Relaxed structures from a DFT study of NH3 adsorbed on Rh(211)

They can include metastable forms and reference structures, such as a clean host or a free molecule. Learned potentials proposed many of the starting structures, and made any amorphous part.

A slab (H3NRh72), relaxed in rev-vdW-DF2 with the first 36 atoms held:
76
Lattice="10.4379 0 0 -2.0876 10.227 0 0 0 25" pbc="T T F"
Rh 9.394 0.852 6
Rh 7.307 2.557 6
Rh 5.219 4.261 6
Rh 3.131 5.966 6
Rh 1.044 7.67 6
Rh -1.044 9.375 6
Rh 3.479 0 6.778
Rh 1.392 1.704 6.778
Rh -0.696 3.409 6.778
Rh 7.654 5.114 6.778
Rh 5.567 6.818 6.778
Rh 3.479 8.523 6.778
Rh 5.915 0.852 7.556
Rh 3.827 2.557 7.556
Rh 1.74 4.261 7.556
Rh -0.348 5.966 7.556
Rh 8.002 7.67 7.556
Rh 5.915 9.375 7.556
Rh 0 0 8.334
Rh 8.35 1.704 8.334
Rh 6.263 3.409 8.334
Rh 4.175 5.114 8.334
Rh 2.088 6.818 8.334
Rh 0 8.523 8.334
Rh 2.436 0.852 9.112
Rh 0.348 2.557 9.112
Rh 8.698 4.261 9.112
Rh 6.611 5.966 9.112
Rh 4.523 7.67 9.112
Rh 2.436 9.375 9.112
Rh 6.959 0 9.89
Rh 4.871 1.704 9.89
Rh 2.783 3.409 9.89
Rh 0.696 5.114 9.89
Rh -1.392 6.818 9.89
Rh 6.959 8.523 9.89
Rh 9.385 0.838 10.656
Rh 7.297 2.539 10.655
Rh 5.204 4.248 10.655
Rh 3.12 5.954 10.656
Rh 1.032 7.657 10.659
Rh -1.054 9.361 10.659
Rh 1.375 1.68 11.398
Rh 9.724 3.385 11.396
Rh 7.633 5.087 11.396
Rh 5.547 6.796 11.396
Rh 3.459 8.501 11.398
Rh 1.372 10.203 11.397
Rh 5.906 0.855 12.188
Rh 3.832 2.548 12.188
Rh 1.741 4.258 12.175
Rh -0.351 5.965 12.176
Rh 8.002 7.667 12.176
Rh 5.912 9.375 12.175
Rh 8.35 1.703 13.047
Rh 6.261 3.407 13.022
Rh 4.174 5.114 13.047
Rh 2.085 6.817 13.041
Rh -0.002 8.521 13.049
Rh 8.35 10.224 13.041
Rh 2.434 0.844 13.699
Rh 0.333 2.543 13.694
Rh 8.688 4.254 13.695
Rh 6.606 5.954 13.695
Rh 4.513 7.654 13.694
Rh 2.428 9.371 13.699
Rh 2.726 3.367 14.404
Rh 0.657 5.068 14.411
Rh 9.008 6.771 14.418
Rh 6.922 8.475 14.411
Rh 4.842 10.162 14.405
Rh 4.868 1.701 14.467
N 5.534 2.518 16.335
H 6.559 2.481 16.356
H 5.252 3.502 16.379
H 5.163 2.025 17.151

A slab (H3NRh72), relaxed in rev-vdW-DF2 with the first 36 atoms held:
76
Lattice="10.4379 0 0 -2.0876 10.227 0 0 0 25" pbc="T T F"
Rh 9.394 0.852 6
Rh 7.307 2.557 6
Rh 5.219 4.261 6
Rh 3.131 5.966 6
Rh 1.044 7.67 6
Rh -1.044 9.375 6
Rh 3.479 0 6.778
Rh 1.392 1.704 6.778
Rh -0.696 3.409 6.778
Rh 7.654 5.114 6.778
Rh 5.567 6.818 6.778
Rh 3.479 8.523 6.778
Rh 5.915 0.852 7.556
Rh 3.827 2.557 7.556
Rh 1.74 4.261 7.556
Rh -0.348 5.966 7.556
Rh 8.002 7.67 7.556
Rh 5.915 9.375 7.556
Rh 0 0 8.334
Rh 8.35 1.704 8.334
Rh 6.263 3.409 8.334
Rh 4.175 5.114 8.334
Rh 2.088 6.818 8.334
Rh 0 8.523 8.334
Rh 2.436 0.852 9.112
Rh 0.348 2.557 9.112
Rh 8.698 4.261 9.112
Rh 6.611 5.966 9.112
Rh 4.523 7.67 9.112
Rh 2.436 9.375 9.112
Rh 6.959 0 9.89
Rh 4.871 1.704 9.89
Rh 2.783 3.409 9.89
Rh 0.696 5.114 9.89
Rh -1.392 6.818 9.89
Rh 6.959 8.523 9.89
Rh 9.385 0.838 10.656
Rh 7.297 2.539 10.655
Rh 5.204 4.248 10.655
Rh 3.12 5.954 10.656
Rh 1.032 7.657 10.659
Rh -1.054 9.361 10.659
Rh 1.375 1.68 11.398
Rh 9.724 3.385 11.396
Rh 7.633 5.087 11.396
Rh 5.547 6.795 11.396
Rh 3.459 8.501 11.398
Rh 1.372 10.203 11.397
Rh 5.906 0.855 12.188
Rh 3.832 2.549 12.188
Rh 1.741 4.258 12.175
Rh -0.351 5.965 12.176
Rh 8.002 7.667 12.176
Rh 5.912 9.375 12.175
Rh 8.351 1.703 13.047
Rh 6.261 3.407 13.022
Rh 4.174 5.113 13.047
Rh 2.085 6.817 13.041
Rh -0.002 8.521 13.049
Rh 8.35 10.224 13.041
Rh 2.434 0.844 13.699
Rh 0.334 2.543 13.694
Rh 8.688 4.254 13.695
Rh 6.606 5.954 13.695
Rh 4.513 7.653 13.694
Rh 2.428 9.372 13.699
Rh 2.726 3.367 14.405
Rh 0.657 5.068 14.411
Rh 9.008 6.771 14.418
Rh 6.922 8.475 14.411
Rh 4.841 10.162 14.405
Rh 4.869 1.7 14.467
N 5.533 2.527 16.331
H 5.365 3.538 16.306
H 6.543 2.376 16.418
H 5.062 2.127 17.146

A slab (H3NRh72), relaxed in rev-vdW-DF2 with the first 36 atoms held:
76
Lattice="10.4379 0 0 -2.0876 10.227 0 0 0 25" pbc="T T F"
Rh 9.394 0.852 6
Rh 7.307 2.557 6
Rh 5.219 4.261 6
Rh 3.131 5.966 6
Rh 1.044 7.67 6
Rh -1.044 9.375 6
Rh 3.479 0 6.778
Rh 1.392 1.704 6.778
Rh -0.696 3.409 6.778
Rh 7.654 5.114 6.778
Rh 5.567 6.818 6.778
Rh 3.479 8.523 6.778
Rh 5.915 0.852 7.556
Rh 3.827 2.557 7.556
Rh 1.74 4.261 7.556
Rh -0.348 5.966 7.556
Rh 8.002 7.67 7.556
Rh 5.915 9.375 7.556
Rh 0 0 8.334
Rh 8.35 1.704 8.334
Rh 6.263 3.409 8.334
Rh 4.175 5.114 8.334
Rh 2.088 6.818 8.334
Rh 0 8.523 8.334
Rh 2.436 0.852 9.112
Rh 0.348 2.557 9.112
Rh 8.698 4.261 9.112
Rh 6.611 5.966 9.112
Rh 4.523 7.67 9.112
Rh 2.436 9.375 9.112
Rh 6.959 0 9.89
Rh 4.871 1.704 9.89
Rh 2.783 3.409 9.89
Rh 0.696 5.114 9.89
Rh -1.392 6.818 9.89
Rh 6.959 8.523 9.89
Rh 9.383 0.839 10.659
Rh 7.296 2.543 10.659
Rh 5.209 4.247 10.656
Rh 3.122 5.948 10.655
Rh 1.028 7.657 10.655
Rh -1.056 9.363 10.656
Rh 1.371 1.683 11.398
Rh 9.722 3.385 11.397
Rh 7.638 5.089 11.398
Rh 5.549 6.794 11.396
Rh 3.458 8.496 11.396
Rh 1.372 10.205 11.396
Rh 5.915 0.849 12.176
Rh 3.824 2.557 12.175
Rh 1.731 4.264 12.188
Rh -0.343 5.957 12.188
Rh 8.003 7.667 12.175
Rh 5.911 9.374 12.176
Rh 8.349 1.702 13.049
Rh 6.262 3.406 13.041
Rh 4.175 5.112 13.047
Rh 2.086 6.816 13.022
Rh -0.002 8.522 13.047
Rh 8.348 10.226 13.041
Rh 2.425 0.835 13.694
Rh 0.34 2.554 13.699
Rh 8.696 4.253 13.699
Rh 6.596 5.952 13.694
Rh 4.512 7.663 13.695
Rh 2.431 9.363 13.695
Rh 4.834 1.657 14.411
Rh 2.753 3.344 14.405
Rh 8.989 6.776 14.404
Rh 6.919 8.477 14.411
Rh 4.833 10.18 14.418
Rh 0.693 5.11 14.468
N 1.358 5.934 16.332
H 1.152 6.939 16.328
H 2.374 5.82 16.398
H 0.917 5.504 17.149

A slab (H3NRh72), relaxed in rev-vdW-DF2 with the first 36 atoms held:
76
Lattice="10.4379 0 0 -2.0876 10.227 0 0 0 25" pbc="T T F"
Rh 9.394 0.852 6
Rh 7.307 2.557 6
Rh 5.219 4.261 6
Rh 3.131 5.966 6
Rh 1.044 7.67 6
Rh -1.044 9.375 6
Rh 3.479 0 6.778
Rh 1.392 1.704 6.778
Rh -0.696 3.409 6.778
Rh 7.654 5.114 6.778
Rh 5.567 6.818 6.778
Rh 3.479 8.523 6.778
Rh 5.915 0.852 7.556
Rh 3.827 2.557 7.556
Rh 1.74 4.261 7.556
Rh -0.348 5.966 7.556
Rh 8.002 7.67 7.556
Rh 5.915 9.375 7.556
Rh 0 0 8.334
Rh 8.35 1.704 8.334
Rh 6.263 3.409 8.334
Rh 4.175 5.114 8.334
Rh 2.088 6.818 8.334
Rh 0 8.523 8.334
Rh 2.436 0.852 9.112
Rh 0.348 2.557 9.112
Rh 8.698 4.261 9.112
Rh 6.611 5.966 9.112
Rh 4.523 7.67 9.112
Rh 2.436 9.375 9.112
Rh 6.959 0 9.89
Rh 4.871 1.704 9.89
Rh 2.783 3.409 9.89
Rh 0.696 5.114 9.89
Rh -1.392 6.818 9.89
Rh 6.959 8.523 9.89
Rh 9.384 0.835 10.655
Rh 7.291 2.543 10.655
Rh 5.207 4.249 10.656
Rh 3.12 5.952 10.659
Rh 1.033 7.656 10.659
Rh -1.053 9.361 10.656
Rh 1.374 1.681 11.396
Rh 9.72 3.382 11.396
Rh 7.635 5.091 11.396
Rh 5.547 6.797 11.398
Rh 3.46 8.498 11.397
Rh 1.375 10.203 11.398
Rh 5.92 0.844 12.188
Rh 3.829 2.554 12.176
Rh 1.736 4.261 12.176
Rh -0.348 5.962 12.176
Rh 7.999 7.67 12.175
Rh 5.906 9.377 12.187
Rh 8.349 1.702 13.022
Rh 6.261 3.409 13.047
Rh 4.173 5.112 13.041
Rh 2.086 6.816 13.049
Rh -0.001 8.52 13.041
Rh -2.087 10.225 13.047
Rh 2.421 0.839 13.694
Rh 0.338 2.55 13.695
Rh 8.693 4.249 13.695
Rh 6.601 5.949 13.694
Rh 4.516 7.667 13.699
Rh 2.434 9.367 13.699
Rh 4.814 1.663 14.405
Rh 2.745 3.363 14.411
Rh 0.658 5.067 14.418
Rh 9.009 6.77 14.411
Rh 6.929 8.457 14.404
Rh 4.868 10.223 14.467
N 7.629 0.816 16.331
H 7.397 1.815 16.345
H 8.65 0.728 16.375
H 7.216 0.362 17.149

A slab (H3NRh72), relaxed in rev-vdW-DF2 with the first 36 atoms held:
76
Lattice="10.4379 0 0 -2.0876 10.227 0 0 0 25" pbc="T T F"
Rh 9.394 0.852 6
Rh 7.307 2.557 6
Rh 5.219 4.261 6
Rh 3.131 5.966 6
Rh 1.044 7.67 6
Rh -1.044 9.375 6
Rh 3.479 0 6.778
Rh 1.392 1.704 6.778
Rh -0.696 3.409 6.778
Rh 7.654 5.114 6.778
Rh 5.567 6.818 6.778
Rh 3.479 8.523 6.778
Rh 5.915 0.852 7.556
Rh 3.827 2.557 7.556
Rh 1.74 4.261 7.556
Rh -0.348 5.966 7.556
Rh 8.002 7.67 7.556
Rh 5.915 9.375 7.556
Rh 0 0 8.334
Rh 8.35 1.704 8.334
Rh 6.263 3.409 8.334
Rh 4.175 5.114 8.334
Rh 2.088 6.818 8.334
Rh 0 8.523 8.334
Rh 2.436 0.852 9.112
Rh 0.348 2.557 9.112
Rh 8.698 4.261 9.112
Rh 6.611 5.966 9.112
Rh 4.523 7.67 9.112
Rh 2.436 9.375 9.112
Rh 6.959 0 9.89
Rh 4.871 1.704 9.89
Rh 2.783 3.409 9.89
Rh 0.696 5.114 9.89
Rh -1.392 6.818 9.89
Rh 6.959 8.523 9.89
Rh 9.379 0.839 10.655
Rh 7.295 2.545 10.656
Rh 5.207 4.248 10.659
Rh 3.121 5.952 10.659
Rh 1.034 7.656 10.656
Rh -1.054 9.357 10.655
Rh 1.37 1.678 11.396
Rh 9.722 3.386 11.396
Rh 7.634 5.092 11.398
Rh 5.547 6.794 11.397
Rh 3.463 8.498 11.398
Rh 1.374 10.203 11.396
Rh 5.916 0.849 12.175
Rh 3.824 2.556 12.176
Rh 1.74 4.258 12.176
Rh -0.351 5.966 12.175
Rh 7.993 7.673 12.188
Rh 5.92 9.367 12.188
Rh 8.349 1.704 13.047
Rh 6.26 3.408 13.041
Rh 4.174 5.112 13.049
Rh 2.087 6.815 13.041
Rh 0 8.521 13.047
Rh 8.349 10.225 13.022
Rh 2.425 0.845 13.695
Rh 0.343 2.545 13.695
Rh 8.688 4.244 13.694
Rh 6.603 5.963 13.699
Rh 4.521 7.662 13.699
Rh 2.421 9.361 13.694
Rh 4.832 1.659 14.411
Rh 2.745 3.362 14.418
Rh 0.659 5.066 14.411
Rh 9.016 6.753 14.404
Rh 4.814 10.185 14.405
Rh 6.956 8.519 14.468
N 7.627 9.341 16.331
H 9.467 0.108 16.353
H -1.789 9.269 16.368
H 7.227 8.875 17.15
